Relaxed structures: P63/mmc Ti2GaC(0001) on P42/mnm GeO2(101)

6 cells of Ti2GaC(0001) on 2 of GeO2(101), with [1-100] along [10-1]; the film is strained by −1.0% and −4.3% in the plane and +1.5% along its normal. The learned potential PET-MAD placed the film on the substrate, for up to three pairs of terminations. DFT then relaxed up to 6 Å on each side of the interface, with the rest of the substrate held and the rest of the film rigid, and the same atoms of each slab alone.

The interface (12 C, 12 Ga, 32 Ge, 64 O and 24 Ti atoms), relaxed in r2SCAN+rVV10:
144
Lattice="0 5.2558 0 -8.7991 0 0 0 0 46.08" pbc="T T F"
O -8.069 1.678 6.638
O -3.669 1.678 6.638
O -7.333 4.305 6.64
O -2.934 4.305 6.64
Ge -8.42 0.202 7.511
Ge -4.02 0.202 7.511
Ge -6.985 2.829 7.511
Ge -2.585 2.829 7.511
O -5.823 1.628 8.194
O -1.423 1.628 8.194
O -5.18 4.257 8.2
O -0.781 4.257 8.2
O -7.878 0.387 9.236
O -3.478 0.387 9.236
O -7.521 3.014 9.236
O -3.121 3.014 9.236
Ge -6.556 1.548 9.923
Ge -2.156 1.548 9.923
Ge -4.444 4.176 9.925
Ge -0.044 4.176 9.925
O -5.72 0.058 10.673
O -1.32 0.058 10.673
O -5.28 2.686 10.674
O -0.88 2.686 10.674
O -7.451 1.473 11.594
O -3.052 1.473 11.594
O -7.947 4.1 11.593
O -3.547 4.1 11.593
Ge -4.4 2.609 12.334
Ge 0 2.609 12.334
Ge -6.599 5.237 12.334
Ge -2.2 5.237 12.334
O -5.255 1.106 13.069
O -0.856 1.106 13.069
O -5.744 3.734 13.069
O -1.344 3.734 13.069
O -7.943 2.539 14.006
O -3.544 2.539 14.006
O -7.455 5.167 14.006
O -3.055 5.167 14.006
Ge -4.4 1.036 14.741
Ge 0 1.036 14.741
Ge -6.599 3.664 14.741
Ge -2.2 3.664 14.741
O -5.744 2.161 15.476
O -1.344 2.161 15.476
O -5.255 4.789 15.476
O -0.856 4.789 15.476
O -7.943 0.966 16.413
O -3.544 0.966 16.413
O -7.455 3.594 16.413
O -3.055 3.594 16.413
Ge -6.599 2.091 17.148
Ge -2.2 2.091 17.148
Ge -4.4 4.719 17.148
Ge 0 4.719 17.148
O -5.744 0.588 17.883
O -1.344 0.588 17.883
O -5.255 3.216 17.883
O -0.856 3.216 17.883
O -7.455 2.021 18.819
O -3.055 2.021 18.819
O -7.943 4.649 18.819
O -3.544 4.649 18.819
Ge -6.599 0.518 19.555
Ge -2.2 0.518 19.555
Ge -4.4 3.146 19.555
Ge 0 3.146 19.555
O -5.257 1.646 20.285
O -0.862 1.649 20.287
O -5.743 4.272 20.285
O -1.341 4.275 20.286
O -7.464 0.441 21.224
O -3.053 0.444 21.23
O -7.945 3.072 21.23
O -3.538 3.071 21.224
Ge -4.405 1.568 21.952
Ge -0.017 1.566 21.951
Ge -6.593 4.196 21.952
Ge -2.185 4.194 21.95
O -5.284 0.092 22.68
O -0.87 0.077 22.695
O -5.716 2.72 22.684
O -1.332 2.707 22.697
O -7.993 1.499 23.635
O -3.007 4.133 23.636
O -3.605 1.493 23.671
O -7.394 4.118 23.67
Ge -6.593 2.507 24.369
Ge -2.233 2.556 24.384
Ge -4.413 5.138 24.367
Ge -8.771 5.177 24.382
O -1.769 0.929 27.181
O -4.71 0.984 27.195
O -6.145 3.613 27.196
O -0.291 3.558 27.178
Ti -3.232 0.227 28.236
Ti -4.809 2.627 28.229
Ti -1.648 2.605 28.206
Ti -7.626 2.854 28.233
Ti -0.412 5.233 28.208
Ti -6.049 5.254 28.229
C -6.162 1.826 29.47
C -3.228 1.829 29.464
C -0.296 1.812 29.451
C -1.763 4.44 29.452
C -7.631 4.456 29.463
C -4.696 4.454 29.471
Ti -7.631 0.941 30.576
Ti -3.227 3.569 30.577
Ti -4.69 0.944 30.668
Ti -1.765 0.935 30.657
Ti -6.169 3.572 30.668
Ti -0.294 3.563 30.657
Ga -6.163 0.032 32.824
Ga -3.229 0.032 32.824
Ga -0.296 0.032 32.824
Ga -7.629 2.659 32.824
Ga -4.696 2.659 32.824
Ga -1.763 2.659 32.824
Ti -7.63 0.92 35.008
Ti -4.697 0.92 35.008
Ti -1.764 0.92 35.008
Ti -6.164 3.548 35.008
Ti -3.231 3.548 35.008
Ti -0.298 3.548 35.008
C -6.164 1.801 36.17
C -3.231 1.801 36.17
C -0.298 1.801 36.17
C -7.63 4.429 36.17
C -4.697 4.429 36.17
C -1.764 4.429 36.17
Ti -6.163 0.056 37.345
Ti -3.23 0.056 37.345
Ti -0.297 0.056 37.345
Ti -7.63 2.684 37.345
Ti -4.697 2.684 37.345
Ti -1.764 2.684 37.345
Ga -7.627 0.939 39.51
Ga -4.694 0.939 39.51
Ga -1.761 0.939 39.51
Ga -6.16 3.567 39.51
Ga -3.228 3.567 39.51
Ga -0.294 3.567 39.51

The strained slab of P63/mmc Ti2GaC(0001) alone (12 C, 12 Ga and 24 Ti atoms), relaxed in r2SCAN+rVV10:
48
Lattice="0 5.2558 0 -8.7991 0 0 0 0 25.6" pbc="T T F"
Ti -6.169 0.064 7.183
Ti -3.236 0.064 7.183
Ti -0.303 0.064 7.183
Ti -7.636 2.692 7.183
Ti -4.703 2.692 7.183
Ti -1.77 2.692 7.183
C -6.169 1.815 8.341
C -3.236 1.815 8.341
C -0.303 1.815 8.341
C -7.636 4.442 8.341
C -4.703 4.442 8.341
C -1.77 4.442 8.341
Ti -7.636 0.936 9.514
Ti -4.703 0.936 9.514
Ti -1.77 0.936 9.514
Ti -6.169 3.564 9.514
Ti -3.236 3.564 9.514
Ti -0.303 3.564 9.514
Ga -6.169 0.037 11.72
Ga -3.236 0.037 11.72
Ga -0.303 0.037 11.72
Ga -7.636 2.664 11.72
Ga -4.702 2.664 11.72
Ga -1.769 2.664 11.72
Ti -7.637 0.925 13.905
Ti -4.704 0.925 13.905
Ti -1.77 0.925 13.905
Ti -6.17 3.553 13.905
Ti -3.237 3.553 13.905
Ti -0.304 3.553 13.905
C -6.17 1.806 15.067
C -3.237 1.806 15.067
C -0.304 1.806 15.067
C -7.637 4.434 15.067
C -4.704 4.434 15.067
C -1.771 4.434 15.067
Ti -6.17 0.061 16.242
Ti -3.237 0.061 16.242
Ti -0.304 0.061 16.242
Ti -7.636 2.689 16.242
Ti -4.703 2.689 16.242
Ti -1.77 2.689 16.242
Ga -7.633 0.944 18.407
Ga -4.7 0.944 18.407
Ga -1.767 0.944 18.407
Ga -6.167 3.572 18.407
Ga -3.234 3.572 18.407
Ga -0.301 3.572 18.407
